Relaxed structures from a DFT study of these cases:
- MoOCl4 adsorbed on bare Cu(111)
- the reaction MoOCl4 → MoOCl3* + Cl* on bare Cu(111)

They can include metastable forms and reference structures, such as a clean host or a free molecule. Learned potentials proposed many of the starting structures, and made any amorphous part.

A slab (Cl4Cu64MoO), relaxed in r2SCAN+rVV10 with the first 32 atoms held:
70
Lattice="10.07 0 0 -5.035 8.7209 0 0 0 25" pbc="T T F"
Cu 0 1.454 6
Cu 2.518 1.454 6
Cu 5.035 1.454 6
Cu 7.552 1.454 6
Cu -1.259 3.634 6
Cu 1.259 3.634 6
Cu 3.776 3.634 6
Cu 6.294 3.634 6
Cu -2.518 5.814 6
Cu 0 5.814 6
Cu 2.518 5.814 6
Cu 5.035 5.814 6
Cu -3.776 7.994 6
Cu -1.259 7.994 6
Cu 1.259 7.994 6
Cu 3.776 7.994 6
Cu 1.259 0.727 8.056
Cu 3.776 0.727 8.056
Cu 6.294 0.727 8.056
Cu 8.811 0.727 8.056
Cu 0 2.907 8.056
Cu 2.518 2.907 8.056
Cu 5.035 2.907 8.056
Cu 7.552 2.907 8.056
Cu -1.259 5.087 8.056
Cu 1.259 5.087 8.056
Cu 3.776 5.087 8.056
Cu 6.294 5.087 8.056
Cu -2.518 7.267 8.056
Cu 0 7.267 8.056
Cu 2.518 7.267 8.056
Cu 5.035 7.267 8.056
Cu 0.003 0 10.1
Cu 2.503 0.008 10.089
Cu 5.052 0.017 10.131
Cu 1.265 2.179 10.099
Cu 3.772 2.171 10.132
Cu 6.279 2.182 10.105
Cu 8.802 2.182 10.072
Cu -2.522 4.374 10.1
Cu -0.005 4.376 10.099
Cu 2.513 4.364 10.091
Cu 5.027 4.361 10.093
Cu -1.265 6.534 10.09
Cu 3.767 6.543 10.093
Cu -3.766 6.553 10.127
Cu 1.243 6.551 10.131
Cu 2.506 8.717 10.105
Cu -1.259 8.003 12.036
Cu -0.033 1.471 12.096
Cu 7.57 1.472 12.108
Cu -1.268 3.609 12.097
Cu 1.252 3.638 12.114
Cu 3.759 3.66 12.128
Cu 6.291 3.656 12.107
Cu 2.524 5.798 12.127
Cu 5.018 5.813 12.133
Cu 3.786 7.994 12.107
Cu 2.483 1.474 12.167
Cu 5.039 1.477 12.204
Cu -2.548 5.803 12.174
Cu -0.007 5.786 12.168
Cu -3.808 7.986 12.172
Cu 1.273 7.998 12.202
Cl 2.201 0.303 14.286
Cl -1.159 6.12 14.286
Cl 5.079 1.932 14.506
Cl 1.694 7.794 14.502
Mo -0.591 8.382 15.012
O -0.727 8.303 16.65

A slab (Cl4Cu64MoO), relaxed in r2SCAN+rVV10 with the first 32 atoms held:
70
Lattice="10.07 0 0 -5.035 8.7209 0 0 0 25" pbc="T T F"
Cu 0 1.454 6
Cu 2.518 1.454 6
Cu 5.035 1.454 6
Cu 7.552 1.454 6
Cu -1.259 3.634 6
Cu 1.259 3.634 6
Cu 3.776 3.634 6
Cu 6.294 3.634 6
Cu -2.518 5.814 6
Cu 0 5.814 6
Cu 2.518 5.814 6
Cu 5.035 5.814 6
Cu -3.776 7.994 6
Cu -1.259 7.994 6
Cu 1.259 7.994 6
Cu 3.776 7.994 6
Cu 1.259 0.727 8.056
Cu 3.776 0.727 8.056
Cu 6.294 0.727 8.056
Cu 8.811 0.727 8.056
Cu 0 2.907 8.056
Cu 2.518 2.907 8.056
Cu 5.035 2.907 8.056
Cu 7.552 2.907 8.056
Cu -1.259 5.087 8.056
Cu 1.259 5.087 8.056
Cu 3.776 5.087 8.056
Cu 6.294 5.087 8.056
Cu -2.518 7.267 8.056
Cu 0 7.267 8.056
Cu 2.518 7.267 8.056
Cu 5.035 7.267 8.056
Cu 0.006 0.008 10.131
Cu 5.018 0.009 10.131
Cu 7.547 0.002 10.09
Cu -1.255 2.175 10.099
Cu 1.245 2.188 10.089
Cu 3.779 2.188 10.09
Cu 6.278 2.176 10.099
Cu 2.512 4.346 10.125
Cu 0.001 4.358 10.1
Cu 5.022 4.358 10.099
Cu 7.546 4.367 10.072
Cu 1.252 6.548 10.093
Cu 3.772 6.548 10.093
Cu -1.261 6.552 10.104
Cu 6.285 6.552 10.105
Cu -2.524 8.698 10.132
Cu 2.509 1.449 12.037
Cu 7.545 1.458 12.114
Cu -1.29 3.654 12.096
Cu 6.31 3.654 12.097
Cu -2.525 5.79 12.107
Cu 0.006 5.805 12.107
Cu 2.51 5.829 12.133
Cu 5.014 5.806 12.107
Cu 1.275 7.997 12.127
Cu 3.745 7.997 12.127
Cu -0.035 1.473 12.168
Cu 5.054 1.474 12.169
Cu 1.25 3.666 12.169
Cu 3.769 3.666 12.17
Cu -3.795 7.978 12.203
Cu -1.255 7.979 12.2
Cl 0.843 2.294 14.288
Cl 4.191 2.297 14.289
Cl -4.166 7.71 14.504
Cl -0.868 7.709 14.501
Mo 2.518 0.672 15.016
O 2.518 0.827 16.655

A slab (Cl4Cu64MoO), relaxed in r2SCAN+rVV10 with the first 32 atoms held:
70
Lattice="10.07 0 0 -5.035 8.7209 0 0 0 25" pbc="T T F"
Cu 0 1.454 6
Cu 2.518 1.454 6
Cu 5.035 1.454 6
Cu 7.552 1.454 6
Cu -1.259 3.634 6
Cu 1.259 3.634 6
Cu 3.776 3.634 6
Cu 6.294 3.634 6
Cu -2.518 5.814 6
Cu 0 5.814 6
Cu 2.518 5.814 6
Cu 5.035 5.814 6
Cu -3.776 7.994 6
Cu -1.259 7.994 6
Cu 1.259 7.994 6
Cu 3.776 7.994 6
Cu 1.259 0.727 8.056
Cu 3.776 0.727 8.056
Cu 6.294 0.727 8.056
Cu 8.811 0.727 8.056
Cu 0 2.907 8.056
Cu 2.518 2.907 8.056
Cu 5.035 2.907 8.056
Cu 7.552 2.907 8.056
Cu -1.259 5.087 8.056
Cu 1.259 5.087 8.056
Cu 3.776 5.087 8.056
Cu 6.294 5.087 8.056
Cu -2.518 7.267 8.056
Cu 0 7.267 8.056
Cu 2.518 7.267 8.056
Cu 5.035 7.267 8.056
Cu 2.52 0.002 10.105
Cu 10.067 0.002 10.071
Cu -1.266 2.196 10.099
Cu 1.252 2.193 10.1
Cu 3.773 2.18 10.093
Cu 6.287 2.184 10.089
Cu -2.512 4.37 10.132
Cu -0.004 4.354 10.09
Cu 2.497 4.372 10.125
Cu 5.034 4.363 10.094
Cu 1.262 6.548 10.09
Cu 3.762 6.54 10.1
Cu 6.294 6.537 10.105
Cu -1.288 6.557 10.132
Cu -0.007 8.711 10.132
Cu 2.5 8.719 10.099
Cu -0.014 5.823 12.038
Cu -0.006 1.429 12.096
Cu 2.506 1.476 12.108
Cu 5.037 1.479 12.125
Cu 7.545 1.458 12.112
Cu 3.778 3.633 12.132
Cu 6.272 3.618 12.127
Cu 5.01 5.814 12.11
Cu -3.81 8.014 12.105
Cu 3.793 8.011 12.097
Cu -1.265 3.607 12.169
Cu 1.275 3.623 12.171
Cu -2.547 5.818 12.201
Cu 2.535 5.805 12.17
Cu -1.279 8.017 12.203
Cu 1.278 8.016 12.17
Cl -0.126 3.932 14.291
Cl 1.538 6.838 14.283
Cl -2.986 5.602 14.498
Cl -1.341 8.464 14.503
Mo -0.705 6.193 15.011
O -0.571 6.117 16.65

A slab (Cl4Cu64MoO), relaxed in r2SCAN+rVV10 with the first 32 atoms held:
70
Lattice="10.07 0 0 -5.035 8.7209 0 0 0 25" pbc="T T F"
Cu 0 1.454 6
Cu 2.518 1.454 6
Cu 5.035 1.454 6
Cu 7.552 1.454 6
Cu -1.259 3.634 6
Cu 1.259 3.634 6
Cu 3.776 3.634 6
Cu 6.294 3.634 6
Cu -2.518 5.814 6
Cu 0 5.814 6
Cu 2.518 5.814 6
Cu 5.035 5.814 6
Cu -3.776 7.994 6
Cu -1.259 7.994 6
Cu 1.259 7.994 6
Cu 3.776 7.994 6
Cu 1.259 0.727 8.056
Cu 3.776 0.727 8.056
Cu 6.294 0.727 8.056
Cu 8.811 0.727 8.056
Cu 0 2.907 8.056
Cu 2.518 2.907 8.056
Cu 5.035 2.907 8.056
Cu 7.552 2.907 8.056
Cu -1.259 5.087 8.056
Cu 1.259 5.087 8.056
Cu 3.776 5.087 8.056
Cu 6.294 5.087 8.056
Cu -2.518 7.267 8.056
Cu 0 7.267 8.056
Cu 2.518 7.267 8.056
Cu 5.035 7.267 8.056
Cu 5.015 0.015 10.111
Cu 7.562 0.017 10.108
Cu 1.254 2.183 10.087
Cu 3.776 2.179 10.104
Cu 6.288 2.168 10.139
Cu 8.8 2.179 10.105
Cu -0.005 4.373 10.105
Cu 2.512 4.372 10.106
Cu 5.028 4.355 10.087
Cu 7.548 4.355 10.087
Cu -1.255 6.547 10.106
Cu 1.253 6.533 10.096
Cu 3.761 6.548 10.106
Cu 6.289 6.547 10.081
Cu -2.51 8.718 10.113
Cu 5.018 8.718 10.11
Cu 1.255 8.013 12.034
Cu 0.016 1.46 12.123
Cu 2.484 1.46 12.124
Cu 1.25 3.628 12.127
Cu -1.261 3.656 12.106
Cu 3.764 3.656 12.106
Cu 6.285 3.669 12.117
Cu -2.551 5.805 12.099
Cu 5.049 5.806 12.1
Cu -3.784 7.991 12.119
Cu 5.01 1.472 12.198
Cu 7.56 1.477 12.204
Cu -0.007 5.791 12.17
Cu 2.507 5.79 12.167
Cu -1.296 7.989 12.172
Cu 3.803 7.993 12.169
Cl -0.465 7.119 14.293
Cl 2.885 7.146 14.277
Cl 4.581 1.71 14.496
Cl 7.875 1.728 14.509
Mo 6.235 0.031 15.015
O 1.205 8.593 16.653

A slab (Cl4Cu64MoO), relaxed in r2SCAN+rVV10 with the first 32 atoms held:
70
Lattice="10.07 0 0 -5.035 8.7209 0 0 0 25" pbc="T T F"
Cu 0 1.454 6
Cu 2.518 1.454 6
Cu 5.035 1.454 6
Cu 7.552 1.454 6
Cu -1.259 3.634 6
Cu 1.259 3.634 6
Cu 3.776 3.634 6
Cu 6.294 3.634 6
Cu -2.518 5.814 6
Cu 0 5.814 6
Cu 2.518 5.814 6
Cu 5.035 5.814 6
Cu -3.776 7.994 6
Cu -1.259 7.994 6
Cu 1.259 7.994 6
Cu 3.776 7.994 6
Cu 1.259 0.727 8.056
Cu 3.776 0.727 8.056
Cu 6.294 0.727 8.056
Cu 8.811 0.727 8.056
Cu 0 2.907 8.056
Cu 2.518 2.907 8.056
Cu 5.035 2.907 8.056
Cu 7.552 2.907 8.056
Cu -1.259 5.087 8.056
Cu 1.259 5.087 8.056
Cu 3.776 5.087 8.056
Cu 6.294 5.087 8.056
Cu -2.518 7.267 8.056
Cu 0 7.267 8.056
Cu 2.518 7.267 8.056
Cu 5.035 7.267 8.056
Cu 5.019 0.007 10.088
Cu 7.553 0.007 10.092
Cu 1.252 2.186 10.071
Cu 3.777 2.177 10.1
Cu 6.288 2.165 10.125
Cu 8.798 2.176 10.1
Cu -0.009 4.371 10.105
Cu 2.515 4.371 10.104
Cu 5.026 4.367 10.094
Cu 7.547 4.366 10.092
Cu -1.252 6.546 10.133
Cu 1.252 6.517 10.132
Cu 3.761 6.55 10.13
Cu 6.287 6.541 10.09
Cu -2.514 8.715 10.1
Cu 5.019 8.716 10.098
Cu 1.246 7.989 12.04
Cu 0.018 1.474 12.096
Cu 2.487 1.471 12.098
Cu -1.282 3.625 12.106
Cu 1.251 3.607 12.107
Cu 3.78 3.622 12.109
Cu 6.285 3.647 12.132
Cu -2.549 5.814 12.125
Cu 5.052 5.816 12.13
Cu -3.786 7.997 12.114
Cu 5.025 1.484 12.167
Cu 7.545 1.485 12.173
Cu -0.017 5.794 12.206
Cu 2.523 5.8 12.197
Cu -1.298 8.009 12.168
Cu 3.792 8.016 12.168
Cl 4.666 0.084 14.279
Cl 8.017 0.131 14.294
Cl -0.308 5.502 14.513
Cl 2.992 5.541 14.488
Mo 1.325 7.206 15.013
O 1.326 7.362 16.651

A slab (Cl4Cu64MoO), relaxed in r2SCAN+rVV10 with the first 32 atoms held:
70
Lattice="10.07 0 0 -5.035 8.7209 0 0 0 25" pbc="T T F"
Cu 0 1.454 6
Cu 2.518 1.454 6
Cu 5.035 1.454 6
Cu 7.552 1.454 6
Cu -1.259 3.634 6
Cu 1.259 3.634 6
Cu 3.776 3.634 6
Cu 6.294 3.634 6
Cu -2.518 5.814 6
Cu 0 5.814 6
Cu 2.518 5.814 6
Cu 5.035 5.814 6
Cu -3.776 7.994 6
Cu -1.259 7.994 6
Cu 1.259 7.994 6
Cu 3.776 7.994 6
Cu 1.259 0.727 8.056
Cu 3.776 0.727 8.056
Cu 6.294 0.727 8.056
Cu 8.811 0.727 8.056
Cu 0 2.907 8.056
Cu 2.518 2.907 8.056
Cu 5.035 2.907 8.056
Cu 7.552 2.907 8.056
Cu -1.259 5.087 8.056
Cu 1.259 5.087 8.056
Cu 3.776 5.087 8.056
Cu 6.294 5.087 8.056
Cu -2.518 7.267 8.056
Cu 0 7.267 8.056
Cu 2.518 7.267 8.056
Cu 5.035 7.267 8.056
Cu 2.508 0.01 10.092
Cu 5.037 0.009 10.133
Cu 7.546 0.002 10.097
Cu 10.066 0.001 10.102
Cu 1.267 2.18 10.1
Cu 3.782 2.17 10.129
Cu 6.286 2.18 10.1
Cu 8.807 2.182 10.081
Cu -2.517 4.368 10.09
Cu -0.003 4.377 10.101
Cu 2.513 4.371 10.101
Cu 5.027 4.362 10.086
Cu -3.773 6.549 10.101
Cu -1.262 6.549 10.114
Cu 1.245 6.534 10.12
Cu 3.758 6.547 10.107
Cu -0.008 1.466 12.116
Cu 7.579 1.479 12.118
Cu -1.271 3.611 12.097
Cu 1.254 3.632 12.118
Cu 3.77 3.651 12.122
Cu 6.286 3.665 12.1
Cu -2.558 5.797 12.132
Cu 5.024 5.812 12.124
Cu -3.81 7.982 12.132
Cu -1.279 8.014 12.108
Cu 1.264 7.989 12.124
Cu 3.793 8.013 12.131
Cu 2.492 1.489 12.164
Cu 5.057 1.481 12.192
Cu -0.034 5.795 12.183
Cu 2.523 5.785 12.159
Cl 2.75 0.001 14.275
Cl 2.177 7.373 14.307
Cl 5.661 1.594 14.45
Cl -0.733 5.778 14.421
Mo -0.057 8.046 14.985
O -0.08 8.039 16.631

A slab (Cl4Cu64MoO, net moment 0.9 μB), relaxed in r2SCAN+rVV10 with the first 32 atoms held:
70
Lattice="10.07 0 0 -5.035 8.7209 0 0 0 25" pbc="T T F"
Cu 0 1.454 6
Cu 2.518 1.454 6
Cu 5.035 1.454 6
Cu 7.552 1.454 6
Cu -1.259 3.634 6
Cu 1.259 3.634 6
Cu 3.776 3.634 6
Cu 6.294 3.634 6
Cu -2.518 5.814 6
Cu 0 5.814 6
Cu 2.518 5.814 6
Cu 5.035 5.814 6
Cu -3.776 7.994 6
Cu -1.259 7.994 6
Cu 1.259 7.994 6
Cu 3.776 7.994 6
Cu 1.259 0.727 8.056
Cu 3.776 0.727 8.056
Cu 6.294 0.727 8.056
Cu 8.811 0.727 8.056
Cu 0 2.907 8.056
Cu 2.518 2.907 8.056
Cu 5.035 2.907 8.056
Cu 7.552 2.907 8.056
Cu -1.259 5.087 8.056
Cu 1.259 5.087 8.056
Cu 3.776 5.087 8.056
Cu 6.294 5.087 8.056
Cu -2.518 7.267 8.056
Cu 0 7.267 8.056
Cu 2.518 7.267 8.056
Cu 5.035 7.267 8.056
Cu 1.215 6.552 10.044
Cu 2.524 0.01 10.1
Cu 5.033 0.009 10.125
Cu 1.275 2.182 10.14
Cu 6.268 2.168 10.117
Cu 8.807 2.184 10.079
Cu 2.516 4.338 10.1
Cu 0.003 4.362 10.106
Cu 5.014 4.368 10.143
Cu 7.546 4.353 10.08
Cu 6.292 6.539 10.093
Cu -1.254 6.551 10.132
Cu 3.801 6.555 10.058
Cu 2.521 8.704 10.126
Cu 5.024 8.717 10.101
Cu 3.778 2.193 10.154
Cu 2.491 5.872 11.931
Cu -0.024 1.459 12.1
Cu 7.556 1.457 12.124
Cu -1.293 3.614 12.107
Cu 6.305 3.63 12.128
Cu -2.524 5.782 12.098
Cu -3.778 8 12.086
Cu 2.482 1.461 12.19
Cu 5.078 1.471 12.194
Cu 1.245 3.625 12.184
Cu -0.003 5.802 12.182
Cu 5.052 5.829 12.164
Cu -1.265 7.928 12.166
Cu 1.28 7.973 12.166
Cu 3.766 8.02 12.217
Cu 3.773 3.693 12.263
Cl 3.79 0.608 13.993
Cl 4.742 7.085 14.316
Cl 0.545 4.526 14.351
Mo 2.536 5.963 14.353
Cl 3.787 3.957 14.751
O 1.792 7.202 15.186
